Relaxed structures: I4/mmm Ba2ZnN2(110) on P63/mmc MoSe2(0001)

2 cells of Ba2ZnN2(110) on 8 of MoSe2(0001), with [1-10] along [1-100]; the film is strained by +2.5% and −2.2% in the plane and −0.4% along its normal. The learned potential PET-MAD placed the film on the substrate, for up to three pairs of terminations. DFT then relaxed up to 6 Å on each side of the interface, with the rest of the substrate held and the rest of the film rigid, and the same atoms of each slab alone.

The interface (32 Ba, 32 Mo, 32 N, 64 Se and 16 Zn atoms), relaxed in r2SCAN+rVV10:
176
Lattice="0 5.733 0 -13.2399 0 0 0 0 60.48" pbc="T T F"
Se -11.58 0.955 6.959
Se -8.27 0.955 6.959
Se -4.96 0.955 6.959
Se -1.65 0.955 6.959
Se -13.235 3.822 6.959
Se -9.925 3.822 6.959
Se -6.615 3.822 6.959
Se -3.305 3.822 6.959
Mo -13.237 1.91 8.614
Mo -9.927 1.91 8.614
Mo -6.617 1.91 8.614
Mo -3.307 1.91 8.614
Mo -11.582 4.777 8.614
Mo -8.272 4.777 8.614
Mo -4.962 4.777 8.614
Mo -1.652 4.777 8.614
Se -11.582 0.954 10.263
Se -8.272 0.954 10.263
Se -4.962 0.954 10.263
Se -1.653 0.954 10.263
Se -13.237 3.821 10.263
Se -9.928 3.821 10.263
Se -6.617 3.821 10.263
Se -3.307 3.821 10.263
Se -9.93 1.911 13.548
Se -6.62 1.911 13.548
Se -3.31 1.911 13.548
Se 0 1.911 13.548
Se -11.585 4.777 13.548
Se -8.275 4.777 13.548
Se -4.965 4.777 13.548
Se -1.655 4.777 13.548
Mo -11.585 0.956 15.207
Mo -8.275 0.956 15.207
Mo -4.965 0.956 15.207
Mo -1.655 0.956 15.207
Mo -9.93 3.822 15.207
Mo -6.62 3.822 15.207
Mo -3.31 3.822 15.207
Mo 0 3.822 15.207
Se -9.93 1.911 16.866
Se -6.62 1.911 16.866
Se -3.31 1.911 16.866
Se 0 1.911 16.866
Se -11.585 4.777 16.866
Se -8.275 4.777 16.866
Se -4.965 4.777 16.866
Se -1.655 4.777 16.866
Se -11.585 0.956 20.111
Se -8.275 0.956 20.111
Se -4.965 0.956 20.111
Se -1.655 0.956 20.111
Se -9.93 3.822 20.111
Se -6.62 3.822 20.111
Se -3.31 3.822 20.111
Se 0 3.822 20.111
Mo -9.93 1.911 21.77
Mo -6.62 1.911 21.77
Mo -3.31 1.911 21.77
Mo 0 1.911 21.77
Mo -11.585 4.777 21.77
Mo -8.275 4.777 21.77
Mo -4.965 4.777 21.77
Mo -1.655 4.777 21.77
Se -11.585 0.956 23.429
Se -8.275 0.956 23.429
Se -4.965 0.956 23.429
Se -1.655 0.956 23.429
Se -9.93 3.822 23.429
Se -6.62 3.822 23.429
Se -3.31 3.822 23.429
Se 0 3.822 23.429
Se -9.926 1.919 26.651
Se -6.611 1.915 26.66
Se -3.314 1.908 26.664
Se -0.003 1.916 26.661
Se -11.597 4.782 26.656
Se -8.283 4.784 26.654
Se -4.97 4.781 26.666
Se -1.657 4.776 26.664
Mo -11.581 0.961 28.305
Mo -8.27 0.964 28.311
Mo -4.964 0.954 28.333
Mo -1.654 0.956 28.318
Mo -9.942 3.831 28.312
Mo -6.63 3.826 28.312
Mo -3.317 3.821 28.318
Mo -0.004 3.823 28.328
Se -13.228 1.912 29.979
Se -9.922 1.93 29.964
Se -6.622 1.917 29.982
Se -3.306 1.901 29.978
Se -11.588 4.79 29.984
Se -8.294 4.794 29.969
Se -4.978 4.771 29.99
Se -1.661 4.768 29.978
Ba -10.083 0.464 33.073
Ba -1.126 0.534 33.059
Ba -7.739 3.337 33.069
Ba -3.458 3.413 33.057
Zn -5.603 0.501 33.203
Zn -12.22 3.367 33.203
N -7.432 0.472 33.307
N -3.774 0.52 33.305
N -10.39 3.358 33.308
N -0.809 3.375 33.305
Zn -12.218 0.498 35.963
N -10.392 0.495 35.969
Ba -7.668 0.483 36.022
Ba -3.525 0.516 36.019
N -0.803 0.501 35.968
N -7.422 3.343 35.971
Ba -10.147 3.355 36.023
Zn -5.597 3.366 35.962
N -3.772 3.389 35.965
Ba -1.05 3.373 36.019
N -7.421 0.427 38.94
Ba -10.136 0.49 38.941
Zn -5.597 0.497 38.94
Ba -1.059 0.501 38.94
N -3.773 0.579 38.937
N -0.801 3.293 38.94
Zn -12.217 3.363 38.94
N -10.393 3.445 38.937
Ba -7.679 3.368 38.94
Ba -3.516 3.356 38.941
N -0.801 0.427 41.859
Zn -12.217 0.497 41.859
Ba -7.679 0.501 41.858
Ba -3.516 0.49 41.859
N -10.393 0.579 41.856
N -7.421 3.293 41.859
Ba -10.136 3.356 41.859
Zn -5.597 3.363 41.859
N -3.773 3.445 41.856
Ba -1.059 3.368 41.858
N -7.421 0.427 44.777
Ba -10.136 0.49 44.778
Zn -5.597 0.497 44.777
Ba -1.059 0.501 44.777
N -3.773 0.579 44.775
N -0.801 3.293 44.777
Zn -12.217 3.363 44.777
N -10.393 3.445 44.775
Ba -7.679 3.368 44.777
Ba -3.516 3.356 44.778
N -0.801 0.427 47.696
Zn -12.217 0.497 47.696
Ba -7.679 0.501 47.696
Ba -3.516 0.49 47.697
N -10.393 0.579 47.693
N -7.421 3.293 47.696
Ba -10.136 3.356 47.697
Zn -5.597 3.363 47.696
N -3.773 3.445 47.693
Ba -1.059 3.368 47.696
Ba -10.154 0.503 50.607
Ba -1.049 0.493 50.606
Ba -7.67 3.359 50.606
Ba -3.534 3.37 50.607
N -7.434 0.479 50.716
Zn -5.606 0.499 50.703
N -3.778 0.524 50.708
N -0.814 3.346 50.716
Zn -12.226 3.365 50.703
N -10.398 3.39 50.708
N -10.406 0.532 53.356
N -0.813 0.458 53.357
N -7.433 3.325 53.357
N -3.786 3.398 53.356
Zn -12.23 0.495 53.466
Ba -7.763 0.499 53.506
Ba -3.448 0.499 53.503
Ba -10.068 3.366 53.503
Zn -5.61 3.361 53.466
Ba -1.143 3.366 53.506

The strained slab of I4/mmm Ba2ZnN2(110) alone (32 Ba, 32 N and 16 Zn atoms), relaxed in r2SCAN+rVV10:
80
Lattice="0 5.733 0 -13.2399 0 0 0 0 33.6" pbc="T T F"
Ba -10.063 0.495 6.605
Ba -1.118 0.493 6.599
Ba -7.739 3.36 6.601
Ba -3.445 3.361 6.604
Zn -5.591 0.493 6.663
Zn -12.213 3.36 6.663
N -7.427 0.477 6.755
N -3.755 0.508 6.757
N -0.81 3.347 6.756
N -10.377 3.374 6.755
Zn -12.204 0.493 9.439
N -10.375 0.504 9.431
N -0.792 0.483 9.428
N -7.414 3.348 9.426
Zn -5.585 3.36 9.439
N -3.757 3.372 9.433
Ba -7.641 0.49 9.508
Ba -3.523 0.496 9.511
Ba -10.144 3.363 9.511
Ba -1.022 3.356 9.507
N -7.393 0.422 12.425
Ba -10.108 0.485 12.426
Zn -5.569 0.492 12.425
Ba -1.031 0.496 12.425
N -3.745 0.574 12.422
N -0.773 3.288 12.425
Zn -12.189 3.358 12.425
N -10.365 3.44 12.422
Ba -7.65 3.363 12.425
Ba -3.488 3.351 12.426
N -0.773 0.422 15.344
Zn -12.189 0.492 15.344
Ba -7.65 0.496 15.344
Ba -3.488 0.485 15.345
N -10.365 0.574 15.341
N -7.393 3.288 15.344
Ba -10.108 3.351 15.345
Zn -5.569 3.358 15.344
N -3.745 3.44 15.341
Ba -1.031 3.363 15.344
N -7.393 0.422 18.263
Ba -10.108 0.485 18.263
Zn -5.569 0.492 18.262
Ba -1.031 0.496 18.262
N -3.745 0.574 18.26
N -0.773 3.288 18.263
Zn -12.189 3.358 18.262
N -10.365 3.44 18.26
Ba -7.65 3.363 18.262
Ba -3.488 3.351 18.263
N -0.773 0.422 21.181
Zn -12.189 0.492 21.181
Ba -7.65 0.496 21.181
Ba -3.488 0.485 21.182
N -10.365 0.574 21.178
N -7.393 3.288 21.181
Ba -10.108 3.351 21.182
Zn -5.569 3.358 21.181
N -3.745 3.44 21.178
Ba -1.031 3.363 21.181
Ba -10.126 0.498 24.092
Ba -1.021 0.488 24.091
Ba -7.641 3.354 24.091
Ba -3.506 3.365 24.092
N -7.406 0.474 24.201
Zn -5.578 0.494 24.188
N -3.749 0.519 24.194
N -0.786 3.341 24.201
Zn -12.198 3.361 24.188
N -10.369 3.385 24.194
N -10.378 0.527 26.842
N -0.784 0.453 26.843
N -7.404 3.32 26.843
N -3.758 3.393 26.842
Zn -12.201 0.49 26.951
Ba -7.735 0.494 26.991
Ba -3.42 0.494 26.988
Ba -10.04 3.361 26.988
Zn -5.581 3.356 26.951
Ba -1.115 3.361 26.991
